Relaxed crystal structures

Rb2FeF4 (I4/mmm), relaxed in PBEsol:
{"group": "I4/mmm", "cell": {"a": 4.232, "c": 13.346}, "sites": [["Rb", "4e", 0, 0, 0.3584], ["Fe", "2a", 0, 0, 0], ["F", "4c", 0, 0.5, 0], ["F", "4e", 0, 0, 0.1481]]}

Rb3Fe2F7 (I4/mmm), relaxed in r2SCAN+U:
{"group": "I4/mmm", "cell": {"a": 4.242, "c": 21.629}, "sites": [["Rb", "2b", 0, 0, 0.5], ["Rb", "4e", 0, 0, 0.3173], ["Fe", "4e", 0, 0, 0.0947], ["F", "2a", 0, 0, 0], ["F", "8g", 0, 0.5, 0.0936], ["F", "4e", 0, 0, 0.1872]]}

Cs4K3Fe2F11 (I4/mmm), relaxed in r2SCAN+U:
{"group": "I4/mmm", "cell": {"a": 4.198, "c": 45.236}, "sites": [["K", "2b", 0, 0, 0.5], ["Cs", "4e", 0, 0, 0.151], ["Cs", "4e", 0, 0, 0.2842], ["K", "4e", 0, 0, 0.4152], ["Fe", "4e", 0, 0, 0.0447], ["F", "2a", 0, 0, 0], ["F", "8g", 0, 0.5, 0.044], ["F", "4e", 0, 0, 0.0886], ["F", "4e", 0, 0, 0.2184], ["F", "4e", 0, 0, 0.3539]]}

Cs5K2Fe2F11 (I4mm), relaxed in r2SCAN+U:
{"group": "I4mm", "cell": {"a": 4.236, "c": 45.753}, "sites": [["K", "2a", 0, 0, 0.5], ["K", "2a", 0, 0, 0.7173], ["Cs", "2a", 0, 0, 0.1552], ["Cs", "2a", 0, 0, 0.2787], ["Cs", "2a", 0, 0, 0.4105], ["Cs", "2a", 0, 0, 0.5899], ["Cs", "2a", 0, 0, 0.8438], ["Fe", "2a", 0, 0, 0.0437], ["Fe", "2a", 0, 0, 0.9561], ["F", "2a", 0, 0, -0.0001], ["F", "2a", 0, 0, 0.0877], ["F", "2a", 0, 0, 0.2169], ["F", "2a", 0, 0, 0.3441], ["F", "2a", 0, 0, 0.6598], ["F", "2a", 0, 0, 0.7759], ["F", "2a", 0, 0, 0.912], ["F", "4b", 0, 0.5, 0.0425], ["F", "4b", 0, 0.5, 0.9577]]}

Cs5K2Fe2F11 (Cm), relaxed in r2SCAN+U:
{"group": "Cm", "cell": {"a": 5.91, "b": 5.907, "c": 23.461, "beta": 97.26}, "sites": [["K", "2a", 0.5, 0, 0], ["K", "2a", 0.7112, 0, 0.4352], ["Cs", "2a", 0.1557, 0, 0.3123], ["Cs", "2a", 0.2762, 0, 0.5565], ["Cs", "2a", 0.4079, 0, 0.8165], ["Cs", "2a", 0.5926, 0, 0.1845], ["Cs", "2a", 0.8423, 0, 0.6856], ["Fe", "2a", 0.0445, 0, 0.0887], ["Fe", "2a", 0.9554, 0, 0.9111], ["F", "2a", 0, 0, 0], ["F", "2a", 0.0898, 0, 0.1789], ["F", "2a", 0.2353, 0, 0.4343], ["F", "2a", 0.3427, 0, 0.6861], ["F", "2a", 0.661, 0, 0.3216], ["F", "2a", 0.774, 0, 0.5508], ["F", "2a", 0.9099, 0, 0.8205], ["F", "4b", 0.2936, 0.25, 0.0869], ["F", "4b", 0.2066, 0.25, 0.9135]]}

Tl7Fe2F11 (Pm), relaxed in PBEsol:
{"group": "Pm", "cell": {"a": 4.34, "b": 3.991, "c": 20.764, "beta": 93.94}, "sites": [["Tl", "1a", 0, 0, 0], ["Tl", "1a", 0.0593, 0, 0.2361], ["Tl", "1a", 0.135, 0, 0.4681], ["Tl", "1a", 0.2338, 0, 0.7034], ["Tl", "1b", 0.4405, 0.5, 0.12], ["Tl", "1b", 0.5089, 0.5, 0.352], ["Tl", "1b", 0.5913, 0.5, 0.584], ["Fe", "1b", 0.5114, 0.5, 0.8968], ["Fe", "1b", 0.8349, 0.5, 0.8081], ["F", "1a", 0.5033, 0, 0.9066], ["F", "1a", 0.7854, 0, 0.1211], ["F", "1a", 0.8567, 0, 0.352], ["F", "1a", 0.8648, 0, 0.7999], ["F", "1a", 0.9359, 0, 0.5831], ["F", "1b", 0.0128, 0.5, 0.901], ["F", "1b", 0.3482, 0.5, 0.8022], ["F", "1b", 0.5921, 0.5, 0.9946], ["F", "1b", 0.7106, 0.5, 0.2358], ["F", "1b", 0.7867, 0.5, 0.468], ["F", "1b", 0.8178, 0.5, 0.7097]]}
